Relaxed structures: P4/nmm SrHCl(001) on Cmce LaOS(111)

7 cells of SrHCl(001) on 2 of LaOS(111), with [120] along [11-2]; the film is strained by +2.3% and −3.0% in the plane and +0.6% along its normal. The learned potential PET-MAD placed the film on the substrate, for up to three pairs of terminations. DFT then relaxed up to 6 Å on each side of the interface, with the rest of the substrate held and the rest of the film rigid, and the same atoms of each slab alone.

The interface (42 Cl, 42 H, 40 La, 40 O, 40 S and 42 Sr atoms), relaxed in r2SCAN+rVV10:
246
Lattice="4.8002 8.0192 0 -9.6598 8.0192 0 0 0 53.76" pbc="T T F"
S -8.623 8.359 6.563
S -1.393 8.359 6.563
La -2.933 5.776 7.144
La -5.363 13.796 7.144
La -1.698 1.607 7.152
La -4.128 9.626 7.152
O -3.125 3.44 7.319
O -5.555 11.459 7.319
O -4.535 7.398 7.375
O 2.695 7.398 7.375
S 0.323 3.397 8.297
S -0.285 5.409 8.308
S -2.107 11.416 8.297
S -2.715 13.428 8.308
S -8.538 8.381 8.66
S -1.308 8.381 8.66
O -3.669 5.484 9.275
O -4.91 9.453 9.312
O 2.32 9.453 9.312
O -6.099 13.503 9.275
La -6.544 11.174 9.478
La 0.686 11.174 9.478
La -5.357 7.133 9.563
La 1.873 7.133 9.563
La -0.758 1.983 10.884
La -1.958 5.967 10.89
La -3.188 10.002 10.884
La -4.388 13.986 10.89
O -2.462 3.666 11.181
S 0.865 4.639 11.193
O -3.625 7.647 11.23
O 3.605 7.647 11.23
O -4.892 11.685 11.181
S -1.565 12.659 11.193
S -6.986 7.747 12.193
S 0.244 7.747 12.193
S -7.592 9.75 12.195
S -0.362 9.75 12.195
O -1.258 1.843 13.171
S -5.771 4.831 13.192
S 1.459 4.831 13.192
O -2.446 5.812 13.214
O -3.688 9.862 13.171
O -4.876 13.832 13.214
La -2.924 3.502 13.548
La -4.139 7.512 13.548
La 3.091 7.512 13.548
La -5.354 11.522 13.548
La 0.435 2.33 14.833
La -0.78 6.339 14.833
La -1.995 10.349 14.833
La -3.21 14.358 14.833
O -1.231 3.99 15.211
O -2.473 8.039 15.167
O 4.757 8.039 15.167
S -6.378 9.021 15.19
S 0.853 9.021 15.19
O -3.661 12.009 15.211
S -4.556 4.101 16.186
S -5.163 6.105 16.189
S 2.067 6.105 16.189
S -6.986 12.121 16.186
O -0.016 2.167 17.207
O -1.258 6.217 17.164
S -5.771 9.205 17.185
S 1.459 9.205 17.185
O -2.446 10.186 17.207
O -3.688 14.236 17.164
La -1.709 3.867 17.541
La -2.924 7.877 17.541
La 4.306 7.877 17.541
La -4.139 11.886 17.541
La -6.795 6.704 18.826
La 0.435 6.704 18.826
La -8.01 10.713 18.826
La -0.78 10.713 18.826
O -0.043 4.394 19.16
S -3.948 5.375 19.183
O -8.461 8.364 19.204
O -1.231 8.364 19.204
O -2.473 12.413 19.16
S -6.378 13.395 19.183
S -2.733 2.46 20.181
S -4.556 8.476 20.179
S 2.674 8.476 20.179
S -5.163 10.479 20.181
O 1.148 2.567 21.148
O -1.31 10.581 21.145
S -3.356 5.582 21.178
O -7.252 6.542 21.195
O -0.023 6.535 21.192
S -5.801 13.594 21.185
La -0.539 4.232 21.507
La -8.965 8.218 21.503
La -1.711 8.215 21.497
La -2.953 12.271 21.498
La 0.448 11.093 22.822
La -5.613 7.05 22.921
La 1.621 7.054 22.911
La -6.841 11.088 22.854
O -7.247 8.765 23.1
O 0.005 8.778 23.054
O -1.238 12.766 23.1
O 1.152 4.705 23.154
S -1.344 1.684 23.467
S -3.501 9.812 23.897
S -2.213 4.797 24.14
S -2.789 6.818 24.061
S -4.617 12.749 24.118
S -5.227 14.761 24.086
O -0.332 10.859 25.036
O -6.562 6.784 25.135
O 0.64 6.777 25.078
O -7.663 10.814 25.063
La -0.763 8.617 25.234
La 0.457 4.471 25.315
La -8.033 8.572 25.28
La -1.944 12.46 25.262
S -1.192 1.824 25.568
S -3.428 9.901 25.991
Cl 1.778 5.348 28.122
Cl -3.618 6.519 28.195
Cl -9.076 7.701 28.152
Cl -0.203 8.844 28.223
Cl -1.47 3.296 28.337
Cl -5.939 9.953 28.26
Cl -2.231 12.412 28.293
Sr 2.587 8.324 29.134
Sr -3.042 9.411 29.102
Sr -5.085 12.848 29.225
Sr -4.275 3.755 29.285
Sr -6.368 7.167 29.322
Sr 1.169 2.581 29.429
Sr -0.905 6.021 29.4
H 3.571 6.585 30.591
H 0.869 7.183 30.65
H 1.533 10.005 30.63
H -1.252 10.592 30.614
H -4.018 11.146 30.604
H -0.56 1.383 30.674
H -2.618 4.876 30.743
H -5.346 5.436 30.709
H -1.955 7.778 30.672
H -4.67 8.312 30.668
H -6.753 11.777 30.706
H -3.352 14.012 30.664
H 0.165 4.328 30.775
H -7.46 8.842 30.75
Sr -2.29 12.293 32.049
Sr -1.581 3.135 32.096
Sr 1.877 5.472 32.111
Sr -3.65 6.606 32.103
Sr -9.17 7.703 32.093
Sr -0.213 8.897 32.05
Sr -5.712 10.019 32.079
Cl 1.182 2.578 33.116
Cl -4.33 3.723 33.116
Cl -0.893 6.014 33.116
Cl -6.404 7.16 33.116
Cl 2.545 8.306 33.116
Cl -2.967 9.451 33.116
Cl -5.041 12.888 33.116
Cl -1.574 3.15 35.185
Cl 1.863 5.441 35.185
Cl -3.648 6.587 35.185
Cl -9.16 7.733 35.185
Cl -0.211 8.878 35.185
Cl -5.723 10.024 35.185
Cl -2.285 12.315 35.185
Sr 1.182 2.578 36.225
Sr -4.33 3.723 36.225
Sr -0.893 6.014 36.225
Sr -6.404 7.16 36.225
Sr 2.545 8.306 36.225
Sr -2.967 9.451 36.225
Sr -5.041 12.888 36.225
H -0.537 1.432 37.642
H 0.144 4.296 37.642
H -2.611 4.869 37.642
H -5.367 5.441 37.642
H 3.582 6.587 37.642
H 0.826 7.16 37.642
H -1.93 7.733 37.642
H -4.685 8.306 37.642
H -7.441 8.878 37.642
H 1.507 10.024 37.642
H -1.248 10.597 37.642
H -4.004 11.169 37.642
H -6.76 11.742 37.642
H -3.322 14.033 37.642
Sr -1.574 3.15 39.059
Sr 1.863 5.441 39.059
Sr -3.648 6.587 39.059
Sr -9.16 7.733 39.059
Sr -0.211 8.878 39.059
Sr -5.723 10.024 39.059
Sr -2.285 12.315 39.059
Cl 1.182 2.578 40.099
Cl -4.33 3.723 40.099
Cl -0.893 6.014 40.099
Cl -6.404 7.16 40.099
Cl 2.545 8.306 40.099
Cl -2.967 9.451 40.099
Cl -5.041 12.888 40.099
Cl -1.574 3.15 42.168
Cl 1.863 5.441 42.168
Cl -3.648 6.587 42.168
Cl -9.16 7.733 42.168
Cl -0.211 8.878 42.168
Cl -5.723 10.024 42.168
Cl -2.285 12.315 42.168
Sr 1.176 2.577 43.229
Sr -4.335 3.723 43.229
Sr -0.898 6.014 43.229
Sr -6.409 7.16 43.229
Sr 2.539 8.305 43.229
Sr -2.972 9.451 43.229
Sr -5.046 12.888 43.229
H -0.543 1.433 44.633
H 0.141 4.295 44.637
H -2.617 4.87 44.633
H -5.371 5.441 44.637
H 3.578 6.586 44.637
H 0.82 7.161 44.633
H -1.934 7.732 44.637
H -4.691 8.307 44.633
H -7.445 8.878 44.637
H 1.504 10.023 44.637
H -1.254 10.598 44.633
H -4.008 11.169 44.637
H -6.766 11.744 44.633
H -3.328 14.035 44.633
Sr -1.577 3.151 46.04
Sr 1.86 5.442 46.04
Sr -3.651 6.588 46.04
Sr -9.162 7.734 46.04
Sr -0.214 8.879 46.04
Sr -5.725 10.025 46.04
Sr -2.288 12.316 46.04
Cl 1.179 2.581 47.168
Cl -4.332 3.726 47.168
Cl -0.895 6.018 47.168
Cl -6.406 7.163 47.168
Cl 2.542 8.309 47.168
Cl -2.969 9.454 47.168
Cl -5.043 12.891 47.168

The strained slab of P4/nmm SrHCl(001) alone (42 Cl, 42 H and 42 Sr atoms), relaxed in r2SCAN+rVV10:
126
Lattice="4.8002 8.0192 0 -9.6598 8.0192 0 0 0 33.6" pbc="T T F"
Cl -1.571 3.15 7.272
Cl 1.866 5.442 7.272
Cl -3.645 6.587 7.272
Cl -9.156 7.733 7.272
Cl -0.208 8.878 7.272
Cl -5.719 10.024 7.272
Cl -2.282 12.315 7.272
Sr 1.184 2.578 8.4
Sr -4.327 3.724 8.4
Sr -0.89 6.015 8.4
Sr -6.401 7.161 8.4
Sr 2.547 8.306 8.4
Sr -2.964 9.452 8.4
Sr -5.038 12.889 8.4
H -0.537 1.43 9.805
H 0.144 4.295 9.809
H -2.611 4.866 9.805
H -5.367 5.44 9.809
H 3.581 6.586 9.809
H 0.826 7.158 9.805
H -1.93 7.731 9.809
H -4.686 8.303 9.805
H -7.441 8.877 9.809
H 1.507 10.023 9.809
H -1.248 10.595 9.805
H -4.004 11.168 9.809
H -6.76 11.74 9.805
H -3.323 14.031 9.805
Sr -1.572 3.148 11.215
Sr 1.866 5.439 11.215
Sr -3.646 6.585 11.215
Sr -9.157 7.731 11.215
Sr -0.209 8.876 11.215
Sr -5.72 10.022 11.215
Sr -2.283 12.313 11.215
Cl 1.184 2.573 12.276
Cl -4.328 3.719 12.276
Cl -0.891 6.01 12.276
Cl -6.402 7.156 12.276
Cl 2.547 8.301 12.276
Cl -2.965 9.447 12.276
Cl -5.039 12.884 12.276
Cl -1.572 3.146 14.344
Cl 1.865 5.437 14.344
Cl -3.646 6.583 14.344
Cl -9.158 7.729 14.344
Cl -0.209 8.874 14.344
Cl -5.72 10.02 14.344
Cl -2.283 12.311 14.344
Sr 1.184 2.573 15.385
Sr -4.328 3.719 15.385
Sr -0.891 6.01 15.385
Sr -6.402 7.156 15.385
Sr 2.547 8.301 15.385
Sr -2.965 9.447 15.385
Sr -5.039 12.884 15.385
H -0.535 1.428 16.802
H 0.147 4.292 16.802
H -2.609 4.865 16.802
H -5.365 5.437 16.802
H 3.584 6.583 16.802
H 0.828 7.156 16.802
H -1.928 7.729 16.802
H -4.683 8.301 16.802
H -7.439 8.874 16.802
H 1.51 10.02 16.802
H -1.246 10.593 16.802
H -4.002 11.165 16.802
H -6.758 11.738 16.802
H -3.32 14.029 16.802
Sr -1.572 3.146 18.218
Sr 1.865 5.437 18.218
Sr -3.646 6.583 18.218
Sr -9.158 7.729 18.218
Sr -0.209 8.874 18.218
Sr -5.72 10.02 18.218
Sr -2.283 12.311 18.218
Cl 1.184 2.573 19.259
Cl -4.328 3.719 19.259
Cl -0.891 6.01 19.259
Cl -6.402 7.156 19.259
Cl 2.547 8.301 19.259
Cl -2.965 9.447 19.259
Cl -5.039 12.884 19.259
Cl -1.572 3.146 21.327
Cl 1.865 5.437 21.327
Cl -3.646 6.583 21.327
Cl -9.158 7.729 21.327
Cl -0.209 8.874 21.327
Cl -5.72 10.02 21.327
Cl -2.283 12.311 21.327
Sr 1.178 2.573 22.389
Sr -4.333 3.719 22.389
Sr -0.896 6.01 22.389
Sr -6.407 7.155 22.389
Sr 2.541 8.301 22.389
Sr -2.97 9.447 22.389
Sr -5.044 12.883 22.389
H -0.541 1.429 23.792
H 0.143 4.291 23.796
H -2.615 4.866 23.792
H -5.369 5.437 23.796
H 3.58 6.582 23.796
H 0.822 7.157 23.792
H -1.932 7.728 23.796
H -4.689 8.303 23.792
H -7.443 8.873 23.796
H 1.506 10.019 23.796
H -1.252 10.594 23.792
H -4.006 11.165 23.796
H -6.763 11.74 23.792
H -3.326 14.031 23.792
Sr -1.575 3.147 25.199
Sr 1.863 5.438 25.199
Sr -3.649 6.584 25.199
Sr -9.16 7.73 25.199
Sr -0.212 8.875 25.199
Sr -5.723 10.021 25.199
Sr -2.286 12.312 25.199
Cl 1.181 2.577 26.328
Cl -4.33 3.722 26.328
Cl -0.893 6.013 26.328
Cl -6.404 7.159 26.328
Cl 2.544 8.305 26.328
Cl -2.967 9.45 26.328
Cl -5.041 12.887 26.328
